Relaxed structures from a DFT study of the Σ25 (430)[001] symmetric tilt grain boundary in diamond-cubic C

They can include metastable forms and reference structures, such as a clean host or a free molecule. Learned potentials proposed many of the starting structures, and made any amorphous part.

One form of the boundary (C112), relaxed in r2SCAN:
112
Lattice="3.56 0 0 1.78 8.9001 0 0 0 20.062" pbc="T T T"
C 3.194 1.406 0.205
C 2.302 2.664 0.386
C 3.184 3.918 0.522
C 2.293 5.17 0.641
C 3.184 6.42 0.778
C 2.297 7.665 0.955
C 1.409 0 1.201
C 0.517 1.235 1.447
C 1.404 2.48 1.624
C 4.073 3.73 1.761
C 1.404 4.982 1.881
C 4.082 6.236 2.016
C 4.974 7.494 2.197
C 4.082 8.735 2.462
C 3.185 1.064 2.711
C 2.288 2.302 2.886
C 3.175 3.544 3.01
C 2.289 4.795 3.116
C 3.191 6.053 3.233
C 2.322 7.315 3.401
C 3.198 8.562 3.73
C 0.521 0.894 4.013
C 1.389 2.13 4.177
C 4.044 3.371 4.276
C 1.379 4.616 4.345
C 4.074 5.866 4.437
C 1.461 7.141 4.569
C 4.145 8.366 4.967
C 3.161 0.715 5.346
C 2.249 1.967 5.509
C 3.13 3.231 5.566
C 2.236 4.465 5.586
C 3.135 5.653 5.614
C 2.335 6.883 5.724
C 3.56 7.792 6.217
C 4.785 6.883 6.709
C 1.324 4.465 6.847
C 3.985 5.653 6.819
C 1.311 1.967 6.924
C 3.99 3.231 6.867
C 0.399 0.715 7.087
C 2.975 8.366 7.466
C 2.099 7.141 7.864
C 3.046 5.866 7.997
C 2.181 4.616 8.088
C 3.077 3.371 8.158
C 2.171 2.13 8.257
C 3.039 0.894 8.42
C 3.922 8.562 8.703
C 4.798 7.315 9.032
C 3.929 6.053 9.201
C 1.271 4.795 9.317
C 3.945 3.544 9.423
C 1.273 2.302 9.547
C 0.375 1.064 9.722
C 3.038 8.735 9.971
C 2.146 7.494 10.236
C 3.038 6.236 10.417
C 2.156 4.982 10.553
C 3.047 3.73 10.672
C 2.156 2.48 10.809
C 3.043 1.235 10.986
C 2.151 0 11.232
C 4.823 7.665 11.478
C 3.936 6.42 11.655
C 1.267 5.17 11.792
C 3.936 3.918 11.912
C 1.258 2.664 12.047
C 0.366 1.406 12.228
C 1.258 0.165 12.493
C 2.155 7.836 12.742
C 3.053 6.598 12.917
C 2.165 5.356 13.041
C 3.051 4.105 13.147
C 2.149 2.847 13.264
C 3.018 1.585 13.432
C 2.142 0.338 13.761
C 4.819 8.006 14.044
C 3.951 6.77 14.208
C 1.297 5.529 14.307
C 3.961 4.284 14.376
C 1.266 3.034 14.468
C 3.879 1.759 14.6
C 1.195 0.534 14.998
C 2.179 8.185 15.377
C 3.091 6.933 15.54
C 2.205 3.247 15.645
C 3.104 4.435 15.617
C 2.21 5.669 15.597
C 3.005 2.017 15.755
C 1.78 1.108 16.248
C 0.555 2.017 16.74
C 1.355 3.247 16.85
C 4.016 4.435 16.878
C 1.35 5.669 16.898
C 4.029 6.933 16.955
C 4.941 8.185 17.118
C 2.365 0.534 17.497
C 3.241 1.759 17.895
C 2.294 3.034 18.028
C 3.159 4.284 18.119
C 2.264 5.529 18.189
C 3.169 6.77 18.288
C 2.301 8.006 18.451
C 1.418 0.338 18.734
C 0.542 1.585 19.063
C 1.411 2.847 19.232
C 4.069 4.105 19.348
C 1.395 5.356 19.454
C 4.068 6.598 19.578
C 4.965 7.836 19.753
C 2.302 0.165 20.002

One form of the boundary (C232), relaxed in r2SCAN:
232
Lattice="7.1201 0 0 1.78 8.9001 0 0 0 20.8135" pbc="T T T"
C 4.867 6.95 0.13
C 8.419 6.95 0.098
C 2.193 8.188 0.281
C 5.752 8.191 0.282
C 3.082 0.53 0.426
C 6.644 0.526 0.432
C 0.407 1.772 0.592
C 3.978 1.769 0.568
C 3.092 3.016 0.738
C 6.634 3.026 0.753
C 7.535 4.278 0.931
C 3.964 4.271 0.976
C 3.089 5.532 1.173
C 6.635 5.521 1.174
C 7.533 6.778 1.343
C 3.977 6.769 1.398
C 6.641 8.011 1.546
C 3.092 8.01 1.561
C 5.758 0.344 1.692
C 2.19 0.351 1.695
C 1.296 1.596 1.828
C 4.867 1.585 1.818
C 2.209 2.84 1.942
C 5.733 2.845 1.985
C 1.33 4.092 2.107
C 4.847 4.09 2.246
C 5.716 5.315 2.45
C 2.204 5.368 2.391
C 8.43 6.622 2.583
C 4.865 6.585 2.71
C 2.203 7.836 2.843
C 5.742 7.842 2.847
C 3.077 0.174 2.963
C 6.655 0.171 2.968
C 0.402 1.422 3.076
C 3.988 1.409 3.054
C 3.091 2.659 3.15
C 6.605 2.688 3.185
C 7.57 3.895 3.255
C 3.928 3.928 3.509
C 6.701 5.122 3.567
C 3.087 5.192 3.688
C 7.474 6.439 3.734
C 3.967 6.407 4.027
C 6.643 7.676 4.129
C 3.099 7.656 4.231
C 2.206 0.025 4.272
C 5.786 0.01 4.254
C 4.892 1.232 4.305
C 1.318 1.268 4.302
C 2.223 2.471 4.314
C 5.69 2.496 4.429
C 1.367 3.663 4.392
C 2.088 4.925 4.73
C 4.45 3.435 4.926
C 8.01 5.849 4.927
C 6.813 4.924 5.123
C 3.212 2.496 5.423
C 4.014 1.233 5.544
C 6.677 2.471 5.54
C 7.533 3.663 5.462
C 3.123 0.015 5.582
C 6.684 0.021 5.598
C 0.457 1.268 5.555
C 5.799 7.65 5.62
C 2.258 7.681 5.725
C 4.933 6.404 5.826
C 1.426 6.443 6.119
C 5.813 5.191 6.165
C 4.972 3.928 6.344
C 2.2 5.123 6.286
C 1.331 3.895 6.598
C 2.296 2.688 6.668
C 5.808 2.659 6.703
C 1.381 1.42 6.777
C 4.909 1.412 6.799
C 2.262 0.171 6.888
C 5.806 0.174 6.887
C 3.157 7.843 7.007
C 6.698 7.836 7.01
C 4.035 6.585 7.143
C 7.589 6.622 7.269
C 3.184 5.315 7.403
C 6.697 5.368 7.462
C 4.053 4.09 7.607
C 7.57 4.092 7.746
C 3.167 2.846 7.869
C 6.692 2.839 7.91
C 0.484 1.594 8.024
C 4.034 1.587 8.037
C 3.144 0.348 8.162
C 6.709 0.348 8.157
C 2.259 8.011 8.307
C 5.808 8.01 8.292
C 1.367 6.779 8.51
C 4.923 6.769 8.455
C 2.265 5.521 8.679
C 5.811 5.532 8.68
C 1.365 4.278 8.922
C 4.936 4.271 8.877
C 2.265 3.027 9.1
C 5.809 3.016 9.115
C 1.372 1.772 9.261
C 4.923 1.769 9.284
C 2.257 0.528 9.423
C 5.817 0.529 9.425
C 3.146 8.192 9.571
C 6.709 8.188 9.572
C 4.032 6.95 9.723
C 7.602 6.95 9.755
C 3.152 5.7 9.919
C 6.704 5.704 9.923
C 4.037 4.45 10.13
C 7.599 4.45 10.13
C 3.151 3.2 10.34
C 6.704 3.196 10.337
C 0.481 1.951 10.505
C 4.033 1.951 10.537
C 3.148 0.709 10.689
C 6.707 0.712 10.687
C 2.256 8.374 10.838
C 5.818 8.37 10.833
C 4.922 7.131 10.975
C 8.493 7.128 10.999
C 5.808 5.884 11.145
C 2.266 5.874 11.159
C 1.365 4.622 11.337
C 4.936 4.629 11.383
C 2.265 3.379 11.581
C 5.811 3.368 11.579
C 1.368 2.122 11.75
C 4.923 2.131 11.804
C 2.259 0.889 11.953
C 5.808 0.89 11.968
C 6.71 8.549 12.102
C 3.142 8.556 12.099
C 4.033 7.315 12.224
C 7.604 7.304 12.234
C 6.691 6.06 12.349
C 3.167 6.055 12.391
C 7.57 4.808 12.514
C 4.054 4.81 12.653
C 6.697 3.532 12.798
C 3.184 3.585 12.856
C 0.47 2.278 12.99
C 4.035 2.315 13.117
C 6.697 1.064 13.249
C 3.158 1.058 13.254
C 2.245 8.729 13.375
C 5.823 8.726 13.37
C 4.912 7.491 13.461
C 8.498 7.478 13.483
C 2.295 6.212 13.592
C 5.809 6.242 13.557
C 1.33 5.005 13.662
C 4.972 4.972 13.916
C 2.2 3.778 13.973
C 1.426 2.461 14.14
C 5.813 3.708 14.094
C 4.933 2.493 14.434
C 2.257 1.225 14.536
C 5.801 1.244 14.637
C 6.677 6.429 14.721
C 7.582 7.632 14.709
C 4.008 7.668 14.711
C 3.114 8.89 14.661
C 6.694 8.875 14.679
C 7.533 5.237 14.798
C 3.21 6.404 14.835
C 6.812 3.975 15.137
C 0.89 3.051 15.333
C 4.45 5.465 15.333
C 2.087 3.976 15.53
C 5.688 6.404 15.83
C 1.367 5.237 15.868
C 2.223 6.429 15.947
C 3.101 1.25 16.027
C 8.443 7.632 15.962
C 4.886 7.667 15.951
C 2.216 8.879 16.005
C 5.777 8.885 15.989
C 6.642 1.219 16.132
C 3.967 2.496 16.233
C 7.474 2.457 16.525
C 3.087 3.709 16.572
C 6.7 3.777 16.693
C 3.928 4.972 16.75
C 7.569 5.005 17.004
C 3.092 6.241 17.11
C 6.604 6.212 17.074
C 3.991 7.488 17.206
C 7.519 7.48 17.183
C 3.094 8.726 17.294
C 6.638 8.729 17.294
C 2.202 1.064 17.417
C 5.743 1.057 17.414
C 4.865 2.315 17.55
C 1.311 2.278 17.676
C 5.716 3.585 17.81
C 2.204 3.532 17.869
C 4.847 4.81 18.013
C 1.33 4.808 18.153
C 2.208 6.061 18.317
C 5.733 6.055 18.276
C 4.866 7.313 18.443
C 8.416 7.306 18.431
C 2.191 8.552 18.564
C 5.756 8.552 18.569
C 3.092 0.89 18.699
C 6.641 0.889 18.714
C 3.977 2.131 18.862
C 7.533 2.122 18.917
C 3.089 3.368 19.087
C 6.635 3.379 19.086
C 3.964 4.629 19.283
C 7.535 4.622 19.329
C 3.091 5.884 19.521
C 6.635 5.874 19.507
C 3.977 7.131 19.691
C 7.528 7.128 19.668
C 3.083 8.371 19.832
C 6.643 8.372 19.829
C 2.191 0.712 19.979
C 5.754 0.708 19.978
C 4.868 1.95 20.13
C 1.298 1.951 20.162
C 2.196 3.196 20.33
C 5.749 3.2 20.326
C 1.301 4.45 20.537
C 4.863 4.45 20.536
C 2.196 5.704 20.744
C 5.749 5.7 20.747

The cleaved cell (C112), relaxed in r2SCAN:
112
Lattice="3.56 0 0 1.78 8.9001 0 0 0 33.062" pbc="T T F"
C 3.962 5.837 6.981
C 4.458 7.134 6.952
C 1.144 4.538 7.08
C 4.028 3.26 7.226
C 1.207 1.986 7.376
C 0.579 0.694 7.511
C 3.164 8.238 7.694
C 2.115 7.169 7.881
C 2.934 5.885 8.036
C 2.144 4.636 8.189
C 3.02 3.386 8.331
C 2.22 2.114 8.483
C 3.089 0.841 8.672
C 3.967 8.514 8.954
C 4.831 7.296 9.178
C 3.915 6.059 9.323
C 1.245 4.806 9.464
C 3.94 3.554 9.609
C 1.283 2.295 9.767
C 0.4 1.047 9.956
C 3.063 8.71 10.185
C 2.17 7.467 10.4
C 3.047 6.227 10.569
C 2.155 4.983 10.709
C 3.047 3.731 10.853
C 2.165 2.477 11.012
C 3.056 1.224 11.196
C 3.947 8.882 11.435
C 4.836 7.645 11.652
C 3.947 6.406 11.823
C 1.275 5.164 11.964
C 3.942 3.915 12.095
C 1.266 2.659 12.242
C 0.378 1.397 12.427
C 1.271 0.151 12.688
C 2.168 7.82 12.922
C 3.063 6.586 13.093
C 2.175 5.347 13.219
C 3.06 4.099 13.332
C 2.158 2.841 13.455
C 3.028 1.576 13.625
C 2.152 0.326 13.952
C 4.829 7.993 14.228
C 3.962 6.758 14.39
C 1.307 5.52 14.49
C 3.97 4.277 14.562
C 1.275 3.027 14.657
C 3.889 1.751 14.79
C 1.206 0.524 15.187
C 2.19 8.173 15.562
C 3.101 6.923 15.726
C 2.215 3.24 15.833
C 3.114 4.429 15.805
C 2.22 5.661 15.785
C 3.015 2.01 15.943
C 1.791 1.099 16.434
C 0.565 2.01 16.926
C 1.365 3.24 17.038
C 4.026 4.428 17.069
C 1.36 5.661 17.09
C 4.04 6.922 17.148
C 4.95 8.172 17.31
C 2.375 0.523 17.682
C 3.252 1.751 18.078
C 2.305 3.027 18.214
C 3.169 4.277 18.312
C 2.273 5.52 18.386
C 3.178 6.757 18.486
C 2.311 7.991 18.644
C 1.429 0.325 18.916
C 0.553 1.576 19.241
C 1.422 2.841 19.417
C 4.079 4.099 19.543
C 1.404 5.346 19.659
C 4.076 6.583 19.785
C 4.973 7.817 19.951
C 2.313 0.149 20.178
C 3.207 1.397 20.436
C 2.316 2.661 20.629
C 3.195 3.915 20.782
C 2.3 5.163 20.918
C 3.19 6.403 21.059
C 2.306 7.641 21.224
C 3.199 8.88 21.427
C 0.533 1.225 21.658
C 1.422 2.479 21.86
C 4.09 3.731 22.025
C 1.41 4.978 22.175
C 4.076 6.224 22.324
C 4.968 7.465 22.48
C 4.093 8.705 22.668
C 3.208 1.053 22.891
C 2.325 2.297 23.1
C 3.207 3.545 23.274
C 2.303 4.801 23.427
C 3.168 6.049 23.575
C 2.278 7.299 23.727
C 3.193 8.537 23.885
C 0.55 0.857 24.114
C 1.452 2.089 24.384
C 4.144 3.362 24.562
C 1.384 4.632 24.709
C 4.068 5.878 24.853
C 4.857 7.125 25.015
C 4.038 8.409 25.18
C 3.307 0.581 25.372
C 2.503 1.941 25.546
C 3.131 3.234 25.67
C 2.39 4.505 25.816
C 3.068 5.779 25.964
C 2.326 7.074 26.07
C 2.822 8.37 26.11

The cleaved cell (C112), relaxed in r2SCAN:
112
Lattice="3.56 0 0 1.78 8.9001 0 0 0 33.062" pbc="T T F"
C 0.747 0.901 6.844
C 3.025 8.507 6.897
C 2.283 7.216 7.017
C 2.965 5.948 7.172
C 2.219 4.681 7.314
C 2.851 3.39 7.425
C 2.05 2.027 7.587
C 3.093 0.948 7.773
C 4.053 8.562 7.953
C 4.844 7.318 8.13
C 3.969 6.076 8.281
C 1.21 4.81 8.423
C 3.901 3.539 8.588
C 1.242 2.303 8.842
C 0.378 1.076 9.062
C 3.074 8.736 9.238
C 2.184 7.488 9.411
C 3.051 6.245 9.569
C 2.147 4.995 9.717
C 3.028 3.749 9.874
C 2.145 2.502 10.063
C 3.038 1.243 10.267
C 3.943 8.898 10.483
C 4.835 7.661 10.672
C 3.945 6.422 10.834
C 1.268 5.183 10.978
C 3.933 3.937 11.117
C 1.254 2.683 11.286
C 0.367 1.417 11.482
C 1.261 0.167 11.732
C 2.162 7.835 11.952
C 3.058 6.603 12.115
C 2.168 5.367 12.242
C 3.051 4.121 12.36
C 2.149 2.864 12.494
C 3.018 1.597 12.671
C 2.144 0.344 12.993
C 4.822 8.01 13.261
C 3.955 6.777 13.418
C 1.299 5.541 13.517
C 3.962 4.299 13.592
C 1.267 3.05 13.695
C 3.88 1.772 13.833
C 1.197 0.543 14.227
C 2.183 8.192 14.596
C 3.106 4.451 14.837
C 2.212 5.683 14.816
C 3.093 6.943 14.758
C 2.207 3.261 14.869
C 3.007 2.031 14.983
C 1.781 1.119 15.476
C 0.557 2.031 15.965
C 1.357 3.262 16.073
C 4.018 4.451 16.101
C 1.353 5.684 16.123
C 4.033 6.945 16.186
C 4.942 8.193 16.352
C 2.368 0.543 16.724
C 3.244 1.771 17.116
C 2.297 3.049 17.247
C 3.162 4.301 17.343
C 2.266 5.544 17.421
C 3.171 6.78 17.526
C 2.305 8.013 17.69
C 1.421 0.344 17.963
C 0.545 1.595 18.28
C 1.413 2.862 18.445
C 4.072 4.123 18.571
C 1.397 5.372 18.692
C 4.071 6.609 18.828
C 4.968 7.839 19.003
C 2.306 0.167 19.232
C 3.197 1.413 19.474
C 2.304 2.681 19.651
C 3.185 3.939 19.803
C 2.295 5.189 19.948
C 3.189 6.431 20.105
C 2.302 7.665 20.284
C 3.193 8.897 20.496
C 0.52 1.24 20.699
C 1.405 2.498 20.868
C 4.073 3.756 21.034
C 1.403 5.005 21.197
C 4.085 6.248 21.367
C 4.983 7.492 21.555
C 4.093 8.727 21.764
C 3.192 1.066 21.934
C 2.292 2.322 22.094
C 3.165 3.571 22.265
C 2.281 4.818 22.445
C 3.192 6.063 22.618
C 2.34 7.312 22.809
C 3.227 8.566 23.053
C 0.524 0.908 23.173
C 1.385 2.144 23.304
C 4.023 3.378 23.496
C 1.351 4.622 23.684
C 4.058 5.871 23.862
C 1.487 7.136 24.041
C 4.214 8.374 24.366
C 3.287 0.845 24.474
C 2.22 1.91 24.582
C 3.032 3.182 24.782
C 2.221 4.407 24.951
C 3.062 5.611 25.152
C 2.325 6.916 25.356
C 0.994 1.682 25.484
C 3.603 7.733 25.619
C 4.056 2.943 25.818
C 1.234 4.219 26.069
C 4.091 5.489 26.218
C 4.602 6.824 26.18
